Relaxed surfaces of Y3Te2 (C2/m)

Miller indices refer to the conventional cell with roughly a = 7.5 Å, b = 12.9 Å, c = 7.5 Å, beta = 109.5°. A slab's termination, or an adsorbate's site, needn't be the most stable one. Unless it was free, the lattice is the bulk crystal's, which may come from another functional.

A (131) slab (16 Te and 24 Y atoms), relaxed in r2SCAN+rVV10 with the first 20 atoms held:
40
Lattice="9.3748 0 0 3.9077 11.2157 0 0 0 24.4854" pbc="T T F"
Y 6.604 1.05 10.632
Y 3.095 8.373 10.601
Te 3.709 1.893 10.696
Te 0 0 10.767
Y 4.92 4.741 10.78
Te 1.954 5.608 10.767
Y 8.362 6.475 10.755
Te 9.573 9.323 10.839
Y 10.187 2.843 10.934
Y 6.678 10.165 10.903
Y 7.677 3.673 13.552
Y 5.718 7.566 13.582
Te 12.199 8.408 13.647
Y 0.127 0.041 13.731
Te 6.535 0.908 13.718
Y 3.569 1.775 13.706
Te 8.489 6.516 13.718
Te 4.78 4.623 13.79
Y 11.26 5.466 13.854
Y 9.302 9.359 13.885
Te 4.905 4.71 7.367
Te 8.632 6.62 7.53
Te 1.033 2.828 7.636
Te 6.721 10.262 7.578
Y 3.976 1.865 7.842
Y 2.117 5.719 7.901
Y 9.653 9.467 7.942
Y 13.169 11.179 7.906
Y 7.602 3.816 8.49
Y 5.8 7.446 8.462
Y 10.262 2.699 15.996
Y 6.596 10.286 16.023
Y 12.119 8.265 16.543
Y 6.372 0.797 16.585
Y 4.513 4.651 16.643
Y 8.602 6.553 16.579
Te 7.457 3.688 16.849
Te 5.676 7.469 16.907
Te 13.139 11.111 16.956
Te 3.584 1.806 17.119

A (10-1) slab (16 Te and 24 Y atoms), relaxed in r2SCAN+rVV10 with the first 20 atoms held:
40
Lattice="8.3891 0 0 0 12.4578 0 0 0 24.44" pbc="T T F"
Y 6.382 2.181 10.619
Y 6.382 10.277 10.619
Te 0 0 10.736
Te 4.195 0 10.736
Te 4.195 4.253 10.736
Y 1.86 6.229 10.749
Y 6.529 6.229 10.723
Te 4.195 8.205 10.736
Y 2.008 2.181 10.853
Y 2.008 10.277 10.853
Y 0.035 4.048 13.587
Y 0.035 8.409 13.587
Y 0.183 0 13.691
Y 3.903 0 13.717
Te 6.237 1.976 13.704
Te 2.043 6.229 13.704
Te 6.237 6.229 13.704
Te 6.237 10.482 13.704
Y 4.051 4.048 13.821
Y 4.051 8.409 13.821
Te 6.439 6.229 7.32
Te 2.261 6.229 7.542
Te 2.101 2.062 7.55
Te 2.101 10.396 7.55
Y 4.338 0 7.846
Y 8.246 0 7.87
Y 4.407 4.048 7.868
Y 4.407 8.41 7.868
Y 0.064 4.21 8.429
Y 0.064 8.248 8.429
Y 1.979 2.019 16.011
Y 1.979 10.439 16.011
Y 6.025 2.181 16.572
Y 2.186 6.229 16.57
Y 6.094 6.229 16.594
Y 6.025 10.276 16.572
Te 8.171 0 16.898
Te 8.331 4.167 16.89
Te 8.331 8.291 16.89
Te 3.993 0 17.12

A (021) slab (12 Te and 18 Y atoms), relaxed in r2SCAN+rVV10 with the first 10 atoms held:
30
Lattice="7.2075 0 0 1.152 9.3038 0 0 0 28.2575" pbc="T T F"
Y 7.294 4.001 12.277
Te 5.982 1.244 12.452
Y 5.99 7.773 12.741
Te 4.756 5.134 13.298
Y 3.521 2.494 13.855
Te 3.53 9.023 14.144
Y 2.217 6.266 14.319
Y 7.125 1.244 15.242
Te 7.134 7.7 15.611
Y 5.99 4.853 15.981
Te 2.402 5.294 7.637
Te 8.237 9.256 8.201
Y 3.732 7.95 8.325
Y 1.307 2.602 8.446
Te 5.982 3.934 9.347
Y 7.466 6.606 9.552
Y 4.759 1.119 9.758
Y 3.493 5.384 10.587
Te 2.426 2.517 11.108
Y 2.308 9.01 11.272
Y 4.717 9.033 16.869
Te 3.427 6.27 17.033
Y 2.33 3.456 17.42
Te 1.022 0.901 18.187
Y 5.577 2.294 18.354
Y 0.95 7.552 18.399
Te 7.212 4.805 18.979
Y 4.602 6.001 19.694
Y 3.281 0.342 20.115
Te 3.528 3.322 20.442

A (130) slab (24 Te and 36 Y atoms), relaxed in r2SCAN+rVV10 with the first 22 atoms held:
60
Lattice="12.4772 0 0 -4.2488 14.037 0 0 0 25.929" pbc="T T F"
Te 6.232 0.627 11.193
Te 4.108 7.646 11.193
Y -0.032 2.381 11.992
Y -2.156 9.4 11.992
Y 4.033 2.35 12.175
Y 8.39 2.413 12.17
Y 1.908 9.369 12.175
Y 6.266 9.431 12.17
Te 6.156 4.435 12.879
Te 4.032 11.454 12.879
Te 2.047 4.45 12.964
Te -0.077 11.469 12.964
Te 10.416 4.466 13.05
Te 8.291 11.484 13.05
Y 8.182 6.488 13.759
Y 0.062 6.551 13.754
Y 6.057 13.507 13.759
Y -2.062 13.569 13.754
Y 4.127 6.52 13.937
Y 2.002 13.538 13.937
Te -0.013 1.255 14.736
Te -2.137 8.273 14.736
Te -0.006 0.045 7.484
Y 6.251 1.734 8.584
Y 4.101 8.741 8.582
Y 1.897 1.635 9.133
Y 10.483 1.563 9.142
Te -2.166 10.83 9.115
Te 4.114 3.767 9.185
Te 8.336 3.768 9.2
Te -0.123 3.966 9.176
Te 1.975 10.784 9.188
Te 6.179 10.796 9.235
Y -0.122 8.556 9.324
Y 8.267 8.596 9.288
Y 6.231 5.746 10.176
Y 4.068 12.753 10.195
Y 2.027 5.729 10.27
Y -0.116 12.739 10.263
Y 8.237 12.85 10.298
Y 10.253 5.858 10.435
Y 6.319 3.043 15.494
Y 4.087 10.088 15.631
Y 2.068 3.172 15.659
Y -0.038 10.199 15.666
Y 8.255 10.185 15.734
Y 10.341 3.155 15.753
Y 4.217 0.345 16.605
Y 8.305 0.305 16.641
Te -0.019 5.134 16.744
Te 8.236 5.133 16.729
Te 6.144 12.141 16.694
Te -2.129 12.154 16.741
Te 4.218 4.934 16.753
Y 2.198 7.266 16.796
Y 6.089 7.338 16.787
Te 2.012 12.108 16.814
Y -0.006 0.16 17.347
Y -2.156 7.167 17.345
Te 4.101 8.856 18.445

A (130) slab (12 Te and 18 Y atoms), relaxed in r2SCAN+rVV10 with the first 10 atoms held:
30
Lattice="7.3329 0 0 3.6147 11.9421 0 0 0 25.13" pbc="T T F"
Te 8.538 6.147 11.193
Y 5.045 0.659 11.992
Y 6.252 4.541 12.175
Y 7.454 8.729 12.17
Te 4.871 7.177 12.879
Te 3.666 3.249 12.964
Te 6.076 11.263 13.05
Y 1.081 1.957 13.754
Y 3.493 9.711 13.759
Y 2.288 5.839 13.937
Te 10.896 11.915 7.49
Y 7.5 6.467 8.573
Y 6.369 2.278 9.141
Y 8.849 10.466 9.124
Te 3.565 1.055 9.202
Te 4.935 5.009 9.179
Te 6.139 9.035 9.239
Y 3.641 7.581 10.188
Y 2.447 3.603 10.278
Y 4.689 11.544 10.334
Te 6.065 0.354 14.683
Y 6.184 6.841 15.528
Y 4.89 2.931 15.677
Y 7.292 10.798 15.744
Y 8.266 4.13 16.619
Y 9.412 8.018 16.614
Te 2.409 1.453 16.733
Te 4.81 9.35 16.721
Te 3.705 5.455 16.844
Y 7.155 0.003 17.284

A (111) slab (12 Te and 18 Y atoms), relaxed in r2SCAN+rVV10 with the first 10 atoms held:
30
Lattice="7.1963 0 0 2.3591 10.8473 0 0 0 25.9986" pbc="T T F"
Te 1.096 3.782 11.642
Y 7.238 6.692 11.625
Y 2.506 1.03 11.791
Y 3.63 8.182 12.775
Te 0 0 12.999
Te 4.778 5.424 12.999
Y 5.925 2.665 13.224
Y 7.05 9.818 14.208
Y 2.318 4.155 14.374
Te 8.459 7.065 14.356
Te 7.117 9.859 7.453
Y 3.458 1.657 7.962
Y 8.586 7.368 8.506
Te 5.912 5.991 8.572
Y 7.408 3.405 8.946
Te 1.037 0.442 8.951
Y 5.042 8.77 9.478
Y 3.519 5.03 10.236
Te 4.907 2.318 10.393
Y 8.104 10.208 10.436
Y 1.451 0.639 15.562
Te 4.649 8.529 15.606
Y 6.036 5.817 15.762
Y 4.513 2.077 16.521
Te 8.519 10.406 17.047
Y 2.147 7.443 17.052
Te 3.643 4.857 17.427
Y 0.969 3.479 17.492
Y 6.098 9.19 18.036
Te 2.439 0.988 18.545

A (221) slab (40 Te and 60 Y atoms), relaxed in r2SCAN+rVV10 with the first 34 atoms held:
100
Lattice="14.3925 0 0 1.1314 17.3475 0 0 0 27.7267" pbc="T T F"
Te 1.096 3.992 11.832
Te 8.293 3.992 11.832
Y 2.402 14.805 12.207
Y 9.599 14.805 12.207
Y 2.506 1.279 12.319
Y 9.702 1.279 12.319
Te 3.55 12.068 12.621
Te 10.746 12.068 12.621
Y 3.463 5.51 12.923
Y 10.659 5.51 12.923
Y 4.697 9.332 13.034
Y 11.894 9.332 13.034
Te 4.872 2.796 13.409
Te 12.068 2.796 13.409
Y 6.01 13.618 13.668
Y 13.206 13.618 13.668
Te 5.968 6.789 13.863
Te 13.165 6.789 13.863
Y 7.058 17.307 14.059
Y 14.255 17.307 14.059
Te 7.065 10.781 14.318
Te 14.261 10.781 14.318
Y 7.24 4.246 14.692
Y 14.436 4.246 14.692
Y 1.278 8.068 14.804
Y 8.474 8.068 14.804
Te 1.191 1.509 15.106
Te 8.387 1.509 15.106
Y 2.235 12.298 15.408
Y 9.431 12.298 15.408
Y 3.47 16.12 15.52
Y 10.666 16.12 15.52
Te 3.644 9.585 15.894
Te 10.841 9.585 15.894
Te 6.955 16.067 7.747
Te 1.119 6.483 8.193
Te 8.314 6.52 8.21
Te 9.596 10.566 8.428
Y 1.017 12.699 8.41
Y 8.179 13.282 8.351
Te 2.68 10.32 8.47
Y 6.913 9.223 8.712
Y 14.225 9.214 8.651
Y 9.533 17.317 8.834
Y 2.544 0.339 8.996
Y 9.39 3.842 9.149
Te 3.398 14.52 9.109
Te 10.847 14.565 9.101
Y 2.332 3.94 9.18
Te 11.907 5.281 9.927
Y 10.473 7.992 9.917
Y 12.019 11.729 9.913
Y 4.801 11.913 9.924
Te 4.824 5.334 9.978
Y 3.206 7.867 10.089
Y 5.802 2.541 10.555
Y 13.081 2.591 10.639
Y 5.8 15.806 10.671
Te 14.372 13.37 11.002
Y 12.793 16.035 10.981
Te 1.167 17.308 11
Y 14.371 6.797 11.094
Te 7.279 13.216 11.062
Y 7.282 6.843 11.157
Te 7.126 0.001 11.405
Y 8.429 10.439 11.528
Y 1.184 10.507 11.503
Y 3.508 3.138 16.199
Y 10.753 3.071 16.224
Te 4.811 13.577 16.322
Y 4.655 6.735 16.57
Y 11.958 6.781 16.633
Te 11.957 0.208 16.724
Te 4.657 0.361 16.665
Te 11.901 13.617 16.726
Y 14.667 14.89 16.745
Y 13.248 10.986 17.088
Y 7.268 15.119 17.056
Y 6.135 11.037 17.172
Y 8.731 5.71 17.638
Te 7.113 8.244 17.748
Y 7.136 1.664 17.803
Y 14.311 1.848 17.814
Y 1.464 5.586 17.81
Te 14.422 8.296 17.8
Y 9.605 9.637 18.547
Y 2.547 9.736 18.578
Te 2.221 16.36 18.626
Te 9.67 16.405 18.618
Y 9.393 13.239 18.73
Y 3.536 13.608 18.893
Y 5.024 4.355 19.015
Y 12.104 4.363 19.076
Y 10.92 0.878 19.317
Te 2.341 3.012 19.298
Te 9.257 3.257 19.257
Y 3.758 0.296 19.376
Te 3.623 7.057 19.517
Te 10.818 7.094 19.534
Te 6.113 14.858 19.979

A (20-1) slab (12 Te and 18 Y atoms), relaxed in r2SCAN+rVV10 with the first 10 atoms held:
30
Lattice="9.3748 0 0 -1.0975 9.3104 0 0 0 25.1639" pbc="T T F"
Te 4.581 4.261 11.205
Y 0.601 7.801 12.005
Y 4.455 1.457 12.161
Y 7.352 4.716 12.161
Te 7.421 1.737 12.982
Te 0.872 4.916 12.982
Te 3.498 7.869 12.982
Y 1.012 2.018 13.803
Y 6.392 8.069 13.803
Y 3.769 4.984 13.959
Te -1.088 9.302 7.44
Y 5.416 3.52 8.595
Y 2.462 0.404 9.104
Y 8.164 6.818 9.104
Te 5.545 0.634 9.24
Te 8.297 3.729 9.24
Te 1.839 6.7 9.176
Y 8.492 0.785 10.264
Y 1.742 3.899 10.328
Y 4.609 7.124 10.328
Te -0.171 8.487 14.705
Y 6.365 2.676 15.611
Y -0.206 5.637 15.678
Y 2.655 8.855 15.678
Y 2.959 2.986 16.673
Y 5.658 6.022 16.673
Te -0.111 2.823 16.756
Te 5.46 9.091 16.756
Te 2.599 6.024 16.853
Y -1.005 9.228 17.314

A (31-2) slab (20 Te and 30 Y atoms), relaxed in r2SCAN+rVV10 with the first 18 atoms held:
50
Lattice="9.3748 0 0 2.5984 14.7927 0 0 0 26.2319" pbc="T T F"
Y 1.811 3.071 11.087
Y 4.296 12.281 11.514
Te 4.568 9.245 11.77
Y 4.708 6.235 11.87
Te 4.581 3.282 12.125
Y 4.455 0.33 12.379
Te 7.193 12.112 12.479
Y 7.465 9.077 12.735
Te 7.421 0.405 13.243
Y 7.352 3.494 13.162
Y 10.088 12.109 13.324
Y 9.975 6.526 13.752
Te 0.872 3.49 14.007
Y 1.012 0.48 14.107
Te 3.484 12.32 14.362
Y 3.357 9.367 14.616
Te 3.498 6.357 14.717
Y 3.769 3.322 14.972
Te 2.598 14.674 7.404
Te 2.656 8.83 7.871
Y 3.305 5.945 8.529
Y 2.657 11.894 8.462
Te 5.646 11.808 8.57
Y 5.439 8.805 9.068
Y 5.067 14.783 9.118
Te 5.544 0.109 9.359
Y 5.428 3.09 9.377
Te 8.355 8.881 9.543
Y 8.417 11.897 9.835
Te 8.336 3.141 10.049
Y 8.497 0.028 10.358
Y 8.037 6.11 10.651
Te 1.721 6.124 10.973
Y 10.976 9.189 10.962
Y 6.292 12.461 15.356
Te 6.354 9.43 15.522
Y 6.431 6.362 15.554
Y 9.416 9.478 15.883
Y 6.393 0.788 16.039
Te 9.094 12.469 16.486
Y 9.063 3.612 16.705
Te 9.092 6.658 16.934
Y 2.635 12.434 17.102
Te 9.293 0.623 17.164
Y 2.981 0.763 17.16
Y 2.632 6.707 17.438
Y 5.532 3.731 17.88
Te 2.496 3.69 17.976
Y 4.728 9.612 17.951
Te 5.397 6.741 18.645
